Relaxed structures: P42/mnm MgF2(110) on Fm-3m KH(100)

4 cells of MgF2(110) on 5 of KH(100), with [1-1-2] along [01-3]; the film is strained by +3.9% and −3.1% in the plane and −0.8% along its normal. The learned potential PET-MAD placed the film on the substrate, for up to three pairs of terminations. DFT then relaxed up to 6 Å on each side of the interface, with the rest of the substrate held and the rest of the film rigid, and the same atoms of each slab alone.

The interface (96 F, 35 H, 35 K and 48 Mg atoms), relaxed in r2SCAN+rVV10:
214
Lattice="3.9764 7.9528 0 -7.9528 3.9764 0 0 0 51.2" pbc="T T F"
K 0 0 6.732
K -3.977 3.976 6.732
K 0 3.976 6.732
K -3.977 7.953 6.732
K 0 7.953 6.732
H -1.993 1.987 6.778
H -5.97 5.963 6.778
H -1.993 5.963 6.778
H 1.983 5.963 6.778
H -1.994 9.94 6.778
H -0.002 0.004 9.542
K -1.979 1.996 9.545
H -3.978 3.98 9.542
H -0.002 3.98 9.542
K -5.955 5.973 9.545
K -1.979 5.973 9.545
K 1.997 5.973 9.545
H -3.978 7.957 9.542
H -0.002 7.957 9.542
K -1.979 9.949 9.545
K 0 0 12.352
H -1.988 1.988 12.352
K -3.976 3.976 12.352
K 0 3.976 12.352
H -5.965 5.965 12.352
H -1.988 5.965 12.352
H 1.988 5.965 12.352
K -3.976 7.953 12.352
K 0 7.953 12.352
H -1.988 9.941 12.352
H 0 0 15.164
K -1.988 1.988 15.164
H -3.976 3.976 15.164
H 0 3.976 15.164
K -5.965 5.965 15.164
K -1.988 5.965 15.164
K 1.988 5.965 15.164
H -3.976 7.953 15.164
H 0 7.953 15.164
K -1.988 9.941 15.164
K 0 0 17.976
H -1.988 1.988 17.976
K -3.976 3.976 17.976
K 0 3.976 17.976
H -5.965 5.965 17.976
H -1.988 5.965 17.976
H 1.988 5.965 17.976
K -3.976 7.953 17.976
K 0 7.953 17.976
H -1.988 9.941 17.976
H -3.977 4.042 20.727
K -5.916 5.938 20.741
K -1.987 5.978 20.697
K 1.944 6.02 20.736
H 0 7.914 20.73
K -2.048 1.997 20.799
K -1.93 9.957 20.805
H 0.002 0.015 20.851
H 0.112 3.923 20.898
H -4.091 8.041 20.879
H -2.018 6.017 23.194
H -2.144 1.776 23.415
H -1.829 10.229 23.426
K 0.03 0.068 23.77
K -0.088 3.79 23.843
K -3.649 4.075 23.777
K -0.327 7.912 23.778
K -3.91 8.214 23.824
H 1.553 5.715 24.865
H -5.585 6.306 24.861
F -1.584 4.456 25.773
F -2.432 7.586 25.774
F -3.606 10.487 25.848
F -0.413 1.559 25.85
Mg 1.527 5.564 26.802
Mg -5.553 6.479 26.803
F 0.786 3.705 26.948
F -3.839 5.34 26.889
Mg -2.014 6.02 26.912
F -0.19 6.7 26.894
F -4.811 8.337 26.94
F -2.872 2.408 26.957
Mg -1.016 3.033 27.022
F 2.097 7.501 27.045
Mg -3.009 9.009 27.019
F -1.154 9.633 26.97
Mg -0.025 0.057 27.08
F -6.121 4.544 27.052
Mg -4.487 3.53 27.227
Mg 0.461 8.511 27.227
F -0.544 1.564 28.35
F -1.555 4.538 28.299
F -2.474 7.503 28.299
F -3.492 10.476 28.349
F 1.478 5.557 28.921
F -5.493 6.489 28.922
F -4.468 3.519 29.096
F 0.452 8.528 29.095
Mg 1.965 4.034 30.179
Mg -0.515 1.556 30.295
F -2.182 2.654 30.303
F 0.151 3.441 30.268
F -6.809 4.42 30.286
Mg -1.517 4.536 30.267
Mg -5.006 5.062 30.289
F -3.182 5.638 30.286
F -0.84 6.407 30.282
Mg 0.984 6.983 30.289
Mg -2.505 7.509 30.266
F 2.787 7.625 30.289
F -4.174 8.604 30.271
F -1.84 9.392 30.299
Mg -3.508 10.488 30.294
Mg -3.999 2.046 30.381
F -4.497 3.537 31.555
F 1.467 5.526 31.555
F -5.491 6.52 31.555
F 0.473 8.508 31.555
F -0.518 1.551 32.249
F -1.512 4.533 32.249
F -2.506 7.515 32.249
F -3.501 10.498 32.249
Mg -0.023 0.059 33.51
F -2.832 2.433 33.508
Mg -1.017 3.041 33.51
Mg -4.496 3.538 33.51
F 0.798 3.65 33.512
F -6.16 4.644 33.512
F -3.826 5.415 33.508
Mg 1.468 5.527 33.51
Mg -2.011 6.024 33.51
Mg -5.49 6.521 33.51
F -0.196 6.632 33.512
F 2.139 7.403 33.508
F -4.82 8.397 33.508
Mg 0.474 8.509 33.51
Mg -3.005 9.006 33.51
F -1.19 9.615 33.512
F -0.521 1.549 34.771
F -1.515 4.531 34.771
F -2.509 7.514 34.771
F -3.503 10.496 34.771
F -4.495 3.539 35.465
F 1.47 5.527 35.465
F -5.489 6.521 35.465
F 0.476 8.51 35.465
Mg -0.52 1.55 36.726
Mg -3.999 2.047 36.726
F -2.184 2.656 36.728
F 0.15 3.427 36.724
Mg 1.965 4.035 36.726
F -6.808 4.421 36.724
Mg -1.514 4.533 36.726
Mg -4.993 5.029 36.726
F -3.178 5.638 36.728
F -0.844 6.409 36.724
Mg 0.971 7.018 36.726
Mg -2.508 7.515 36.726
F 2.787 7.626 36.728
F -4.172 8.62 36.728
F -1.838 9.391 36.724
Mg -3.502 10.497 36.726
F -4.497 3.537 37.987
F 1.467 5.526 37.987
F -5.491 6.52 37.987
F 0.473 8.508 37.987
F -0.518 1.551 38.681
F -1.512 4.533 38.681
F -2.506 7.515 38.681
F -3.501 10.498 38.681
Mg -0.024 0.059 39.906
Mg -1.018 3.041 39.906
Mg -2.012 6.023 39.906
Mg -3.006 9.006 39.906
F -2.829 2.436 39.951
Mg -4.498 3.537 39.993
F 0.793 3.644 39.952
F -6.166 4.638 39.952
F -3.823 5.419 39.951
Mg 1.466 5.526 39.993
Mg -5.492 6.52 39.993
F -0.201 6.626 39.952
F 2.141 7.407 39.951
F -4.817 8.401 39.951
Mg 0.472 8.508 39.993
F -1.195 9.608 39.952
F -0.517 1.551 41.187
F -1.511 4.533 41.187
F -2.505 7.515 41.187
F -3.499 10.498 41.187
F -4.499 3.538 41.955
F 1.466 5.527 41.955
F -5.493 6.521 41.955
F 0.472 8.509 41.955
Mg -0.523 1.551 43.087
Mg -1.517 4.533 43.087
Mg -2.511 7.516 43.087
Mg -3.505 10.498 43.087
F -2.142 2.667 43.291
F 0.106 3.417 43.305
F -6.853 4.411 43.305
F -3.137 5.649 43.291
F -0.888 6.4 43.305
F 2.828 7.637 43.291
F -4.131 8.631 43.291
F -1.882 9.382 43.305
Mg -4.001 2.05 43.369
Mg 1.964 4.038 43.369
Mg -4.995 5.032 43.369
Mg 0.97 7.02 43.369
F -4.488 3.543 44.485
F 1.476 5.531 44.485
F -5.482 6.526 44.485
F 0.482 8.514 44.485

The strained slab of P42/mnm MgF2(110) alone (96 F and 48 Mg atoms), relaxed in r2SCAN+rVV10:
144
Lattice="3.9764 7.9528 0 -7.9528 3.9764 0 0 0 32" pbc="T T F"
F -0.432 1.583 6.636
F -1.433 4.563 6.636
F -2.421 7.548 6.636
F -3.422 10.528 6.635
Mg -0.017 0.064 7.733
F -2.876 2.423 7.729
Mg -1.011 3.047 7.733
F -3.872 5.409 7.729
Mg -2.006 6.029 7.733
F 2.093 7.397 7.729
F -4.865 8.387 7.729
Mg -3 9.011 7.732
F 0.838 3.666 7.916
F -6.119 4.655 7.915
F -0.155 6.644 7.915
F -1.15 9.63 7.915
Mg -4.49 3.544 8.019
Mg 1.475 5.533 8.019
Mg -5.489 6.525 8.018
Mg 0.476 8.513 8.018
F -0.58 1.533 9.158
F -1.577 4.515 9.157
F -2.568 7.498 9.157
F -3.565 10.479 9.158
F -4.45 3.556 9.923
F 1.515 5.545 9.923
F -5.446 6.538 9.923
F 0.518 8.526 9.923
Mg -0.52 1.553 11.118
F 0.161 3.437 11.131
F -6.797 4.431 11.131
Mg -1.514 4.535 11.118
F -0.832 6.419 11.131
Mg -2.508 7.518 11.118
F -1.827 9.402 11.131
Mg -3.502 10.5 11.118
Mg -3.989 2.053 11.204
F -2.178 2.657 11.188
Mg 1.975 4.041 11.204
Mg -4.984 5.035 11.204
F -3.173 5.64 11.187
Mg 0.981 7.024 11.204
F 2.792 7.628 11.187
F -4.167 8.621 11.187
F -4.497 3.541 12.431
F 1.468 5.529 12.431
F -5.491 6.523 12.431
F 0.474 8.511 12.431
F -0.518 1.554 13.126
F -1.512 4.536 13.126
F -2.506 7.519 13.126
F -3.5 10.501 13.126
Mg -0.022 0.062 14.387
F -2.831 2.436 14.385
Mg -1.016 3.045 14.387
Mg -4.496 3.542 14.387
F 0.799 3.653 14.389
F -6.16 4.647 14.389
F -3.825 5.418 14.385
Mg 1.469 5.53 14.387
Mg -2.01 6.027 14.387
Mg -5.49 6.524 14.387
F -0.195 6.636 14.389
F 2.139 7.406 14.385
F -4.82 8.4 14.385
Mg 0.475 8.512 14.387
Mg -3.004 9.009 14.387
F -1.189 9.618 14.389
F -0.52 1.552 15.648
F -1.514 4.535 15.648
F -2.509 7.517 15.648
F -3.503 10.499 15.648
F -4.494 3.542 16.342
F 1.47 5.531 16.342
F -5.488 6.525 16.342
F 0.476 8.513 16.342
Mg -0.519 1.554 17.603
Mg -3.999 2.05 17.603
F -2.183 2.659 17.605
F 0.151 3.43 17.601
Mg 1.966 4.039 17.603
F -6.808 4.424 17.601
Mg -1.513 4.536 17.603
Mg -4.993 5.033 17.603
F -3.177 5.641 17.605
F -0.843 6.412 17.601
Mg 0.972 7.021 17.603
Mg -2.508 7.518 17.603
F 2.787 7.63 17.605
F -4.172 8.624 17.605
F -1.837 9.395 17.601
Mg -3.502 10.501 17.603
F -4.497 3.541 18.864
F 1.468 5.529 18.864
F -5.491 6.523 18.864
F 0.474 8.511 18.864
F -0.518 1.554 19.558
F -1.512 4.536 19.558
F -2.506 7.519 19.558
F -3.5 10.501 19.558
Mg -0.024 0.062 20.782
F -2.829 2.44 20.828
Mg -1.018 3.044 20.782
F 0.793 3.647 20.828
F -6.165 4.641 20.828
F -3.823 5.422 20.828
Mg -2.012 6.027 20.782
F -0.201 6.63 20.828
F 2.142 7.41 20.828
F -4.817 8.404 20.828
Mg -3.006 9.009 20.782
F -1.195 9.612 20.828
Mg -4.498 3.541 20.87
Mg 1.467 5.529 20.87
Mg -5.492 6.523 20.87
Mg 0.473 8.511 20.87
F -0.517 1.554 22.064
F -1.511 4.536 22.064
F -2.505 7.519 22.064
F -3.499 10.501 22.064
F -4.498 3.542 22.832
F 1.466 5.53 22.832
F -5.492 6.524 22.832
F 0.472 8.512 22.832
Mg -0.522 1.554 23.964
Mg -1.516 4.537 23.964
Mg -2.51 7.519 23.964
Mg -3.504 10.501 23.964
Mg -4 2.053 24.246
F -2.142 2.67 24.168
F 0.107 3.421 24.182
Mg 1.964 4.041 24.246
F -6.852 4.415 24.182
Mg -4.994 5.035 24.246
F -3.136 5.652 24.168
F -0.888 6.403 24.182
Mg 0.97 7.024 24.246
F 2.829 7.641 24.168
F -4.13 8.635 24.168
F -1.882 9.385 24.182
F -4.488 3.546 25.361
F 1.477 5.535 25.361
F -5.482 6.529 25.361
F 0.483 8.517 25.361
